Relaxed structures: PdTa on amorphous Al2O3

The learned potential PET-MAD made the oxide and the electrode by melting and quenching. DFT then relaxed the atoms toward forces of 0.1 eV/Å.

A periodic stack of oxide and electrode (Al58O87Pd37Ta37), relaxed in r2SCAN:
219
Lattice="10.5 0 0 0 10.5 0 0 0 28.2325" pbc="T T T"
O 8.761 1.966 0.141
O 0.649 6.279 0.326
O 8.667 7.899 0.323
O 6.254 6.275 0.374
Al 1.419 2.586 0.532
O 8.896 5.373 0.485
Al 8.292 9.71 0.534
O 4.239 9.776 0.459
O 3.205 2.082 0.746
Al 4.568 0.893 0.84
O 10.484 3.531 1.131
Al 4.989 5.327 1.144
O 1.62 9.054 1.127
Al 7.304 7.313 1.284
O 0.732 1.06 1.487
O 3.381 5.949 1.482
O 6.867 8.944 1.585
Al 10.31 5.218 1.715
Al 9.159 1.901 1.918
O 8.491 0.207 2.015
O 5.739 0.964 2.152
O 7.757 2.994 2.458
O 5.675 4.516 2.492
O 7.258 6.518 2.833
O 1.018 5.798 2.92
Al 1.813 9.028 2.88
Al 6.86 10.137 2.879
Al 7.587 4.7 3.077
Al 2.712 6.067 3.098
Al 0.832 0.821 3.32
Al 6.4 2.163 3.295
O 9.313 5.088 3.287
O 2.526 0.05 3.459
O 10.101 2.09 3.455
O 0.235 9.57 3.636
O 2.655 7.717 3.745
O 3.271 4.729 4.07
O 7.169 0.837 4.243
Al 5.095 4.493 4.182
O 6.09 8.964 4.177
O 5.022 2.693 4.27
Al 6.67 7.268 4.323
Al 0.004 5.734 4.442
O 6.97 4.232 4.697
O 5.256 6.221 4.763
O 1.291 1.477 5.118
Al 10.461 2.628 5.104
Al 2.542 0.267 5.268
O 0.724 4.279 5.317
O 0.442 7.249 5.284
Al 10.443 9.015 5.338
O 7.933 7.122 5.466
Al 2.36 7.739 5.609
Al 2.516 4.451 5.701
Al 5.337 9.55 5.739
O 4.227 0.489 5.771
Al 7.804 0.799 5.908
O 8.945 2.285 5.917
O 1.668 9.354 5.912
Al 4.819 2.183 5.965
O 4.141 8.292 6.13
Al 7.662 3.518 6.193
O 9.164 9.896 6.2
O 2.867 6.127 6.273
O 3.58 3.31 6.418
Al 4.623 6.608 6.419
O 6.513 2.184 6.529
O 6.746 9.964 6.731
Al 7.673 6.376 7.021
O 8.363 4.778 7.115
O 5.957 6.303 7.424
Al 8.188 9.322 7.718
O 8.421 7.576 8.108
Pd 2.857 2.365 9.09
Pd 9.526 4.457 9.201
Pd 0.163 1.344 9.677
Pd 5.49 3.384 9.701
Pd 3.284 5.001 9.796
Pd 5.77 6.153 9.787
Ta 5.72 0.82 9.875
Ta 8.127 2.178 9.908
Pd 3.075 10.279 9.883
Pd 0.893 6.441 9.962
Pd 8.466 10.093 9.991
Ta 8.668 7.168 10.134
Pd 5.932 8.745 10.071
Ta 3.372 7.667 10.244
Pd 0.581 9.154 10.203
Ta 1.067 3.687 10.614
Pd 7.607 4.503 11.068
Ta 3.61 2.587 11.563
Ta 1.355 0.98 11.938
Ta 5.138 4.852 12.055
Pd 10.023 5.493 12.102
Ta 2.347 5.991 12.143
Ta 6.56 1.954 12.227
Ta 9.384 2.909 12.231
Ta 4.438 10.458 12.161
Ta 9.923 8.161 12.314
Ta 7.07 9.394 12.305
Pd 7.354 6.738 12.404
Pd 4.777 7.619 12.413
Pd 2.259 8.891 12.489
Pd 9.226 0.303 12.584
Ta 1.81 3.651 13.475
Pd 2.838 0.754 14.261
Ta 4.721 2.779 14.268
Ta 6.812 4.752 14.385
Pd 4.048 5.788 14.44
Pd 1.401 6.808 14.389
Pd 0.171 1.597 14.494
Ta 0.513 9.489 14.473
Ta 5.812 0.047 14.643
Ta 7.933 1.853 14.61
Pd 9.607 4.097 14.573
Pd 9.094 6.778 14.593
Ta 3.778 8.626 14.729
Pd 6.296 7.695 14.791
Pd 8.372 9.388 14.799
Ta 0.808 5.016 16.35
Ta 3.548 4.206 16.504
Ta 1.573 2.111 16.556
Ta 6.322 3.124 16.702
Pd 2.229 9.869 16.656
Ta 4.314 1.098 16.769
Ta 8.365 5.365 16.781
Ta 2.937 7.117 16.789
Pd 0.235 7.664 16.806
Ta 9.255 2.534 16.884
Pd 5.783 6.083 16.89
Ta 9.893 10.198 16.936
Pd 7.212 0.351 16.95
Ta 5.359 8.809 17.215
Pd 7.992 8.119 17.319
Ta 0.259 3.657 18.727
Pd 0.919 0.654 18.799
Pd 3.009 2.502 18.768
Pd 5.074 4.279 18.806
Ta 2.078 5.643 18.935
Ta 9.829 6.346 18.87
Pd 1.87 8.351 18.917
Pd 4.475 7.206 19.044
Pd 4.044 10.209 18.972
Ta 7.889 3.992 19.103
Ta 6.269 1.539 19.178
Ta 8.249 10.027 19.317
Pd 9.193 1.83 19.887
O 9.542 6.859 20.877
O 4.825 4.595 20.969
O 2.112 5.462 20.996
O 7.812 4.565 21.1
O 5.925 1.805 21.249
O 7.924 9.257 21.279
Al 0.542 6.106 21.546
Al 6.678 0.094 21.59
Al 6.301 5.198 21.581
O 6.571 6.949 21.578
Al 9.147 3.498 21.765
Al 8.265 7.607 21.825
Al 3.472 4.957 21.914
O 5.149 9.544 22.447
Al 5.297 7.778 22.528
O 10.428 4.621 22.55
O 3.922 6.594 22.672
Al 6.278 2.567 22.813
O 1.11 7.193 22.892
O 8.151 2.901 23.193
O 2.767 3.953 23.229
O 5.968 4.428 23.227
O 7.003 0.709 23.269
O 8.826 7.272 23.523
Al 4.563 0.1 23.745
O 4.774 1.931 23.769
Al 1.065 4.31 23.886
Al 2.612 6.742 23.943
O 6.139 7.329 24.035
O 2.796 0.441 24.188
Al 8.098 1.565 24.35
Al 2.942 2.374 24.266
Al 5.625 5.654 24.447
Al 10.463 7.203 24.395
O 1.173 2.711 24.628
O 1.246 5.826 24.819
O 3.066 8.251 24.83
O 0.331 8.978 24.95
Al 7.757 7.267 25.017
O 4.033 5.898 25.149
O 9.509 0.96 25.246
Al 2.002 9.635 25.173
O 5.179 10.449 25.412
O 7.87 9.028 25.516
Al 5.218 1.702 25.742
O 6.969 1.985 25.668
O 6.888 5.717 25.716
O 3.711 2.651 25.874
Al 9.473 9.749 25.868
Al 0.1 2.272 25.967
O 9.409 6.928 25.965
Al 4.098 7.39 26.066
O 9.807 3.711 26.409
Al 6.349 9.511 26.376
O 5.541 8.044 26.643
O 2.034 9.789 26.937
O 0.991 1.612 27.314
Al 6.443 5.106 27.283
Al 7.181 1.868 27.524
O 3.018 7.229 27.455
O 7.156 0.01 27.588
O 5.303 1.825 27.629
Al 3.753 3.131 27.587
O 9.797 9.901 27.607
O 7.276 3.677 27.652
Al 9.637 6.697 27.708
O 4.782 4.556 27.783
O 2.225 4.074 27.919
Al 9.055 3.708 27.968
Al 2.292 5.801 28.228
Al 2.923 8.867 28.178
Al 0.849 10.493 28.214

A periodic stack of oxide and electrode (Al58O87Pd37Ta37), relaxed in r2SCAN:
219
Lattice="10.5 0 0 0 10.5 0 0 0 27.9223" pbc="T T T"
O 9.874 1.05 0.016
O 2.318 1.821 0.322
O 7.062 2.498 0.293
O 6.733 7.576 0.533
O 2.06 9.873 0.705
Al 8.201 1.24 0.825
Al 2.032 8.037 0.816
Al 0.183 10.016 1.012
O 5.036 3.67 1.11
Al 6.85 4.203 1.139
O 3.964 8.146 1.112
O 0.223 3.222 1.216
Al 1.333 4.711 1.295
O 2.123 6.43 1.601
Al 2.323 0.846 1.755
O 0.401 8.347 1.754
O 10.266 5.428 2.002
O 6.541 5.612 2.313
Al 7.051 7.281 2.3
O 8.623 0.614 2.371
Al 9.611 3.834 2.428
O 0.76 0.529 2.517
O 7.877 3.643 2.462
Al 4.061 3.354 2.568
O 2.562 4.274 2.63
Al 10.354 7.012 2.748
O 3.592 1.591 2.833
Al 4.294 8.273 2.828
O 8.624 7.384 3.126
O 6.023 8.506 3.119
Al 2.519 5.94 3.242
Al 9.87 1.016 3.521
O 3.967 6.775 3.749
O 9.955 2.782 3.802
O 3.48 9.521 3.781
Al 6.922 4.56 3.895
O 5.103 3.815 3.951
O 1.083 6.584 4.026
Al 3.974 0.69 4.317
O 8.808 5.146 4.554
O 5.76 0.488 4.671
Al 6.21 9.253 4.775
O 6.609 6.174 4.873
Al 8.3 6.862 4.9
O 9.634 0.268 5.127
O 7.394 3.139 5.122
O 2.587 3.206 5.229
Al 9.141 3.559 5.19
Al 4.959 6.611 5.308
O 7.694 8.644 5.384
Al 4.167 3.805 5.551
O 9.803 7.508 5.727
O 4.917 8.373 5.686
Al 3.236 9.063 5.664
Al 6.444 1.805 5.76
Al 0.917 6.72 5.838
O 3.245 0.331 5.907
Al 9.288 9.194 5.896
O 4.246 5.38 6.223
O 2.043 8.005 6.193
O 4.886 2.385 6.392
O 10.149 2.703 6.351
Al 1.34 3.457 6.418
O 0.904 5.127 6.481
O 7.5 1.022 6.912
Al 9.352 1.174 6.955
Al 3.686 1.341 7.411
O 9.643 9.9 7.457
O 2.114 2.351 7.7
Pd 7.019 4.059 8.744
Ta 6.803 0.889 8.98
Pd 3.848 6.503 8.98
Pd 4.429 10.019 8.99
Pd 1.958 8.615 9.076
Pd 9.167 2.409 9.161
Ta 10.299 10.076 9.308
Ta 1.133 1.993 9.392
Pd 4.296 3.688 9.616
Pd 6.352 8.002 9.605
Pd 0.799 6.312 9.771
Ta 8.776 5.343 10.407
Pd 9.162 8.034 10.503
Ta 5.852 5.572 10.553
Ta 4.404 1.297 10.728
Pd 2.072 0.169 10.947
Ta 7.087 2.62 10.93
Pd 8.67 0.336 11.153
Ta 3.998 8.156 11.203
Ta 2.946 5.613 11.3
Pd 2.135 3.059 11.442
Pd 9.889 2.955 11.605
Ta 6.159 9.96 11.558
Ta 1.132 8.204 11.656
Ta 7.152 7.373 12.113
Pd 4.949 3.498 12.27
Pd 0.616 5.199 12.358
Ta 7.742 4.629 12.819
Ta 0.36 0.732 12.889
Pd 9.512 7.277 13.212
Ta 5.044 5.96 13.272
Ta 3.163 10.045 13.402
Pd 8.161 1.915 13.458
Pd 5.576 1.016 13.555
Ta 3.069 2.325 13.741
Ta 8.232 9.589 13.659
Ta 2.544 7.245 13.82
Pd 5.275 8.53 13.898
Pd 0.339 2.954 14.269
Pd 0.705 9.083 14.439
Pd 2.509 4.749 14.643
Ta 5.744 3.601 14.854
Ta 10.298 5.58 14.877
Ta 7.205 6.367 15.092
Pd 8.447 3.743 15.479
Ta 9.457 0.588 15.561
Ta 1.716 0.963 15.654
Ta 4.437 0.895 15.926
Pd 7.025 1.366 15.937
Ta 6.625 9.091 15.971
Ta 4.32 6.221 16.066
Ta 9.25 8.078 16.15
Ta 3.21 8.866 16.252
Pd 3.555 3.344 16.741
Ta 1.4 6.805 16.778
Ta 0.89 3.889 16.857
Pd 6.346 4.681 17.229
Pd 0.704 9.544 17.244
Ta 8.998 5.561 17.477
Ta 8.297 2.682 17.841
Pd 8.348 10.102 17.84
Pd 7.011 7.329 17.94
Pd 0.095 1.536 18.003
Pd 2.953 0.485 18.141
Pd 5.487 9.947 18.139
Pd 5.589 2.211 18.17
Ta 4.284 7.547 18.409
Pd 9.891 7.722 18.824
Ta 2.181 2.795 19.085
Ta 4.296 4.685 19.077
Pd 1.921 5.803 19.083
Ta 1.91 8.518 19.288
Pd 10.172 4.099 19.365
Pd 7.379 4.085 19.692
Al 3.7 0.133 20.398
O 7.947 8.508 20.824
O 7.528 0.922 20.932
O 2.16 9.754 20.956
O 4.409 1.696 21.07
O 1.967 2.586 21.117
O 4.723 4.474 21.113
O 9.985 0.889 21.305
Al 8.813 2.309 21.255
Al 8.628 10.014 21.446
O 4.963 9.871 21.481
Al 5.918 0.921 21.626
Al 3.619 3.143 21.752
O 9.843 3.981 21.762
Al 7.487 7.217 21.837
Al 0.755 10.327 21.879
O 5.624 7.179 21.953
Al 0.998 3.672 22.155
O 7.402 5.371 22.17
O 10.167 9.001 22.209
Al 5.62 5.444 22.27
O 2.422 4.67 22.458
Al 4.745 8.566 22.604
O 8.415 2.566 23.075
O 6.112 1.501 23.234
Al 8.584 4.36 23.215
O 8.2 10.183 23.204
O 3.969 2.993 23.55
O 8.07 7.534 23.481
O 1.237 0.167 23.584
O 3.268 8.652 23.646
O 0.854 2.935 23.811
Al 9.295 8.83 23.783
Al 3.348 4.602 23.928
O 4.951 5.398 23.952
Al 7.772 1.188 24.064
O 5.641 8.944 24.092
O 9.809 5.078 24.374
Al 1.771 9.184 24.427
Al 0.495 1.409 24.617
Al 5.133 2.032 24.61
Al 7.011 8.12 24.772
O 0.283 8.306 24.771
O 7.499 4.436 24.867
Al 0.677 4.212 25.021
Al 4.219 9.473 25.103
O 4.06 0.763 25.197
O 9.381 0.919 25.158
O 2.227 5.097 25.181
O 6.645 1.188 25.536
Al 5.936 5.064 25.468
O 8.323 8.993 25.531
O 6.599 6.769 25.842
O 5.168 3.466 25.997
Al 8.856 4.758 26.009
O 2.59 9.552 25.956
O 1.429 1.613 26.07
O 10.201 3.627 26.407
Al 0.042 7.751 26.455
O 5.25 9.087 26.592
Al 9.023 10.336 26.575
O 9.307 6.489 26.671
Al 2.895 0.757 26.756
Al 2.637 5.761 26.825
Al 6.071 0.157 26.851
O 4.312 6.263 26.909
O 1.608 7.226 27.126
Al 7.666 6.702 27.259
O 10.144 9.186 27.373
O 7.505 4.966 27.537
O 4.708 1.039 27.606
Al 0.705 2.499 27.569
Al 5.363 2.665 27.603
O 1.945 4.41 27.635
Al 5.035 7.682 27.673
O 7.584 10.432 27.7

A periodic stack of oxide and electrode (Al58O87Pd37Ta37), relaxed in r2SCAN:
219
Lattice="10.5 0 0 0 10.5 0 0 0 27.9547" pbc="T T T"
O 2.926 1.754 0.168
O 0.316 0.419 0.283
O 8.244 8.299 0.258
O 7.96 1.738 0.431
O 5.683 0.105 0.536
O 5.614 7.363 0.508
Al 6.439 8.913 0.55
Al 6.46 5.881 0.792
Al 9.298 7.044 0.925
Al 9.475 1.221 1.071
Al 3.454 5.928 1.296
Al 1.713 1.208 1.442
Al 1.8 8.551 1.515
O 5.044 5.014 1.592
Al 6.85 0.83 1.839
O 7.97 6.18 1.807
O 0.349 7.44 1.792
O 0.197 2.047 2.091
O 3.149 7.493 2.179
O 2.019 10.127 2.227
O 2.136 5.031 2.279
O 6.733 9.5 2.336
O 5.92 2.188 2.402
O 8.629 0.677 2.569
Al 5.523 3.771 2.896
O 2.517 1.943 2.986
Al 0.929 6.207 3.011
Al 2.413 3.65 3.428
O 9.942 5.356 3.48
Al 8.154 5.805 3.537
Al 9.945 1.285 3.563
O 6.916 4.479 3.798
Al 2.324 0.342 3.929
O 4.068 4.094 3.941
Al 6.768 8.836 3.94
Al 3.533 7.732 3.997
O 1.63 7.249 4.25
O 8.045 7.523 4.166
O 5.402 7.726 4.237
O 0.519 0.102 4.373
O 3.391 9.456 4.432
O 9.5 2.566 4.629
O 1.397 4.135 4.793
Al 10.079 4.249 4.939
O 6.777 10.108 5.332
O 8.54 5.315 5.521
O 3.66 6.552 5.481
O 2.735 1.052 5.573
O 5.534 2.679 5.597
Al 6.932 4.044 5.621
Al 4.128 4.849 5.554
Al 8.582 7.157 5.834
Al 5.381 7.105 5.972
Al 1.328 7.39 6.009
O 10.089 8.087 6.028
Al 0.26 9.824 6.011
O 5.747 5.311 6.118
Al 3.952 2.114 6.247
Al 3.534 9.89 6.208
Al 6.475 1.241 6.327
Al 9.431 2.139 6.442
O 7.72 2.593 6.503
O 1.863 9.067 6.532
O 3.254 3.729 6.646
O 10.34 3.613 6.683
O 7.097 7.66 6.656
O 9.853 0.531 6.793
Al 1.498 4.197 6.798
O 4.775 8.63 6.79
O 4.776 0.666 6.868
O 1.253 5.923 6.891
Al 6.433 9.279 6.967
O 7.112 0.172 7.828
Pd 0.655 2.977 9.134
Pd 8.134 3.325 9.099
Pd 0.985 5.853 9.181
Pd 1.963 8.673 9.211
Pd 3.652 6.462 9.279
Pd 8.712 6.289 9.393
Pd 5.77 4.725 9.466
Pd 5.101 2.033 9.554
Ta 3.055 3.868 9.687
Pd 6.147 7.473 9.749
Pd 4.68 9.823 9.717
Ta 7.354 0.446 9.785
Pd 2.518 1.016 9.751
Pd 10.353 10.219 9.775
Pd 8.324 8.752 10.84
Ta 9.789 4.463 10.945
Ta 0.26 7.648 10.958
Pd 9.285 1.789 11.052
Ta 6.84 3.085 11.305
Ta 3.32 8.226 11.402
Ta 7.476 5.921 11.607
Ta 1.99 5.322 11.691
Ta 4.686 5.835 11.689
Pd 1.394 2.571 11.764
Ta 1.533 10.262 11.769
Pd 4.026 3.14 11.925
Ta 5.009 0.663 11.984
Ta 6.011 8.591 12.186
Ta 7.709 0.427 12.858
Pd 9.897 8.851 13.134
Pd 8.578 3.425 13.292
Pd 9.864 6.002 13.274
Pd 10.223 1.17 13.488
Ta 1.76 7.251 13.547
Pd 3.571 9.485 13.737
Pd 6.322 4.977 13.808
Ta 5.843 2.47 14.022
Ta 0.703 3.668 14.044
Ta 7.69 7.779 14.028
Ta 3.049 1.762 14.146
Ta 3.417 4.669 14.196
Ta 4.93 7.178 14.662
Ta 1.171 9.9 14.719
Ta 5.944 10.111 14.89
Ta 8.659 5.048 15.547
Ta 8.213 2.219 15.726
Ta 8.738 10.098 15.718
Pd 1.073 5.521 15.812
Ta 9.953 7.649 15.851
Pd 0.509 1.629 15.995
Ta 2.525 7.979 16.108
Pd 5.329 2.095 16.447
Ta 3.159 0.474 16.559
Ta 2.525 3.352 16.601
Ta 6.131 5.062 16.597
Ta 7.095 7.813 16.78
Pd 3.621 5.735 16.85
Pd 4.699 8.866 17.136
Pd 0.689 9.835 17.438
Pd 10.072 3.67 17.465
Ta 6.972 0.239 17.764
Ta 8.89 5.967 18.02
Pd 1.013 7.197 18.22
Ta 9.361 1.32 18.392
Ta 7.011 3.078 18.358
Pd 4.405 3.725 18.513
Ta 9.08 8.73 18.485
Pd 1.71 1.777 18.573
Pd 1.726 4.674 18.681
Pd 4.548 0.869 18.79
Ta 2.65 9.451 18.939
Pd 6.503 5.949 19.018
Pd 3.666 7.084 19.141
Pd 6.284 8.742 19.304
O 9.349 0.764 20.607
O 9.82 8.894 20.704
Al 8.067 9.805 20.828
Al 7.966 2.039 20.904
O 2.115 9.545 20.882
O 6.635 3.327 21.201
O 6.474 5.954 21.317
Al 0.418 10.376 21.283
O 1.112 1.685 21.429
O 3.043 6.451 21.366
O 4.484 1.25 21.55
O 9.253 5.933 21.567
Al 3.146 8.185 21.61
O 7.078 0.568 21.669
O 8.992 3.28 21.725
Al 7.802 4.809 21.736
O 4.921 8.792 21.683
O 3.384 3.506 21.787
Al 2.807 1.777 21.866
Al 5.103 2.928 21.921
Al 9.351 7.641 21.869
Al 6.229 7.535 21.961
O 7.765 8.445 22.122
Al 5.493 10.438 22.193
Al 0.119 2.968 22.255
Al 2.6 5.043 22.292
O 0.872 4.578 22.603
O 0.465 10.012 23.035
O 10.363 7.358 23.323
O 2.749 8.092 23.341
Al 9.92 5.587 23.36
O 8.008 5.209 23.541
O 2.711 1.223 23.562
O 5.136 2.785 23.701
O 5.715 7.205 23.668
O 0.049 2.299 23.889
O 3.459 5.34 23.89
O 5.244 10.421 23.941
Al 1.1 8.422 24.126
Al 1.098 0.737 24.243
Al 3.972 7.049 24.177
Al 4.21 1.399 24.573
Al 6.824 6.075 24.551
Al 4.483 4.088 24.771
O 10.182 5.045 25.108
O 1.577 9.751 25.233
O 5.662 5.138 25.377
O 3.467 2.866 25.535
Al 10.376 3.129 25.494
O 1.512 7.076 25.53
Al 5.183 9.506 25.511
O 7.984 6.747 25.736
O 4.108 8.042 25.681
O 0.906 1.508 25.973
O 4.268 0.408 26.116
O 9.696 9.245 26.098
O 8.775 3.35 26.268
Al 8.235 8.42 26.418
O 6.623 9.148 26.426
Al 8.729 5.221 26.462
Al 0.953 5.674 26.518
Al 2.215 2.511 26.679
O 1.162 3.903 26.676
Al 2.692 7.712 26.692
Al 0.642 9.99 26.744
O 5.708 2.565 27.064
Al 7.331 3.016 27.323
O 9.961 6.028 27.537
Al 4.718 1.273 27.61
O 7.362 4.801 27.655
O 2.64 6.193 27.662
O 1.865 8.868 27.726

A periodic stack of oxide and electrode (Al58O87Pd37Ta37), relaxed in r2SCAN:
219
Lattice="10.5 0 0 0 10.5 0 0 0 27.3323" pbc="T T T"
O 8.485 0.138 0.219
O 8.291 2.742 0.349
Al 5.198 4.912 0.457
Al 7.969 6.791 0.608
O 5.58 3.138 0.702
O 6.209 6.277 0.741
O 3.471 5.146 0.929
O 4.842 0.488 1.111
O 4.099 8.248 1.074
Al 2.496 7.305 1.198
Al 3.244 9.922 1.228
Al 1.027 1.896 1.333
O 1 6.141 1.293
Al 7.164 2.954 1.638
O 7.289 8.316 1.6
O 1.901 3.306 1.797
Al 8.741 0.502 1.893
O 2.393 0.884 1.948
O 1.798 8.88 1.862
Al 5.619 7.753 1.967
O 8.798 6.531 2.216
O 7.202 1.272 2.429
O 10.11 1.598 2.361
Al 2.445 4.899 2.487
O 9.533 9.542 2.474
Al 5.622 0.505 2.72
Al 10.416 6.09 2.733
O 7.071 4.226 2.76
O 2.923 6.635 2.882
Al 8.512 8.168 2.901
Al 2.988 2.249 3.085
O 5.511 9.298 3.132
Al 0.653 9.056 3.208
O 3.635 3.913 3.452
O 5.557 6.69 3.519
O 4.521 1.445 3.741
O 0.926 4.989 3.667
O 10.325 7.563 3.796
Al 0.09 1.309 4.029
Al 6.854 5.409 4.007
O 1.66 2.074 4.296
Al 3.746 7.058 4.399
O 0.641 10.202 4.516
O 7.895 8.386 4.569
Al 6.226 8.97 4.743
O 9.043 0.955 4.846
O 8.289 5.84 4.956
Al 4.205 4.228 5.094
O 2.365 8.208 5.087
O 6.298 0.154 5.292
O 5.911 4.592 5.335
Al 1.37 5.09 5.383
O 3.142 5.62 5.408
Al 9.266 7.217 5.409
O 4.801 8.215 5.535
Al 4.845 1.359 5.59
Al 7.659 1.287 5.96
Al 2.111 1.984 6.045
O 3.712 2.803 5.961
O 3.386 0.39 6.125
O 0.383 6.334 6.118
Al 9.976 10.394 6.055
Al 3.435 9.157 6.205
O 1.125 3.637 6.331
O 8.523 3.006 6.35
Al 1.181 7.854 6.408
O 10.092 8.65 6.359
O 6.192 2.213 6.472
O 0.52 1.273 6.683
Al 6.918 3.869 6.685
Al 10.151 2.991 7.136
O 8.517 0.259 7.221
O 2.412 8.473 7.569
Pd 5.332 7.092 7.761
Pd 8.088 5.832 8.212
Pd 8.031 8.499 8.55
Pd 5.685 1.763 9.093
Pd 8.362 3.248 9.1
Pd 5.882 4.469 9.064
Ta 8.501 0.597 9.199
Pd 0.52 1.61 9.178
Pd 3.037 3.042 9.23
Pd 0.239 4.758 9.158
Pd 5.615 9.541 9.24
Pd 3.095 0.339 9.343
Ta 3.312 8.226 9.366
Pd 3.662 5.716 9.718
Pd 10.489 9.256 9.883
Ta 6.312 6.948 10.01
Ta 9.3 6.853 10.269
Pd 1.418 6.946 10.515
Ta 10.014 3.292 11.116
Ta 7.773 9.37 11.245
Ta 4.95 0.584 11.341
Pd 7.378 1.85 11.326
Ta 4.609 3.347 11.331
Ta 2.127 1.689 11.416
Pd 1.922 4.399 11.407
Ta 7.108 4.583 11.524
Pd 9.983 0.756 11.611
Pd 5.011 8.497 11.782
Pd 2.377 9.357 11.752
Ta 4.517 6.06 12.372
Ta 10.361 8.24 12.43
Ta 7.537 7.045 12.539
Pd 10.007 5.481 12.589
Pd 1.997 6.564 13.158
Pd 5.772 2.315 13.642
Pd 8.387 3.52 13.585
Ta 8.408 0.913 13.655
Ta 3.409 1.064 13.696
Ta 0.447 2.773 13.676
Pd 6.049 10.098 13.666
Ta 3.219 3.932 13.763
Ta 0.841 10.411 13.839
Pd 6.08 4.961 14.148
Pd 8.596 8.865 14.408
Ta 3.343 8.676 14.456
Ta 6.029 7.747 14.928
Ta 8.729 5.85 15.027
Pd 0.975 5.071 15.199
Ta 0.641 7.741 15.229
Ta 3.679 6.13 15.501
Ta 1.98 2.173 15.8
Ta 7.328 2.882 15.967
Pd 7.234 0.043 16.106
Ta 4.628 0.252 16.12
Ta 9.942 0.693 16.06
Ta 4.627 3.239 16.081
Pd 1.972 9.978 16.471
Ta 9.851 3.421 16.686
Ta 6.656 5.521 16.808
Ta 8.113 8.049 16.906
Ta 4.907 7.94 17.377
Ta 1.967 4.375 17.47
Ta 2.036 7.324 17.479
Ta 9.981 6.022 17.728
Pd 10.348 8.996 17.854
Ta 5.892 1.837 18.109
Pd 8.57 1.232 18.21
Pd 4.345 5.264 18.156
Ta 0.875 1.511 18.319
Pd 3.36 2.313 18.389
Pd 3.819 10.04 18.49
Pd 7.681 3.909 18.554
Pd 6.56 9.687 18.566
Pd 6.79 6.928 19.049
O 9.834 6.087 19.736
Al 10.227 7.842 20.085
O 0.573 0.675 20.234
O 1.436 8.152 20.717
O 8.231 1.679 20.808
Al 1.704 9.922 20.809
O 3.379 10.483 20.764
Al 9.744 4.848 21.006
Al 4.068 1.632 21.069
O 7.955 4.407 21.1
Al 9.896 1.598 21.194
O 5.472 2.842 21.189
O 0.103 3.257 21.2
O 9.177 8.457 21.276
O 6.586 7.193 21.485
Al 7.192 2.844 21.563
O 1.212 5.605 21.567
O 3.064 3.035 21.694
Al 1.605 3.915 21.941
Al 2.386 6.992 21.89
O 3.785 5.689 22.014
O 3.856 8.131 22.103
Al 4.548 4.074 22.189
Al 7.741 8.462 22.206
Al 7.62 5.85 22.377
Al 5.077 6.861 22.526
O 9.394 5.643 22.562
O 1.784 10.145 22.585
Al 3.591 9.792 22.694
O 4.487 0.842 22.794
O 6.092 5.037 22.808
O 7.213 9.942 22.845
O 9.832 0.935 22.875
O 7.068 2.156 23.297
Al 8.13 0.72 23.488
Al 0.383 5.889 23.502
O 1.156 4.225 23.614
O 1.591 7.24 23.597
O 7.779 7.315 23.597
Al 0.745 0.353 23.772
Al 5.38 1.847 23.933
O 4.683 3.457 23.91
O 5.249 6.773 24.365
O 3.526 9.211 24.454
Al 5.498 4.958 24.649
O 1.411 1.756 24.662
Al 0.706 3.36 25.044
Al 1.987 8.307 25.036
O 10.178 5.825 25.119
Al 6.861 7.308 25.107
O 8.448 0.46 25.215
O 0.999 9.823 25.186
O 9.478 3.155 25.409
O 7.146 5.31 25.376
O 5.206 1.093 25.581
O 6.155 9.063 25.741
Al 4.592 9.849 25.688
Al 8.797 4.808 25.782
Al 1.839 0.805 26.141
O 4.532 4.668 26.143
Al 7.803 9.596 26.318
O 1.366 4.379 26.373
O 8.11 7.824 26.399
Al 9.072 1.657 26.551
O 1.802 7.317 26.554
O 3.082 2.291 26.799
Al 0.495 5.981 26.799
O 3.116 10.181 26.762
Al 2.978 4.065 26.896
O 0.423 1.417 27.086
Al 4.73 1.775 27.213
O 9.217 5.582 27.307
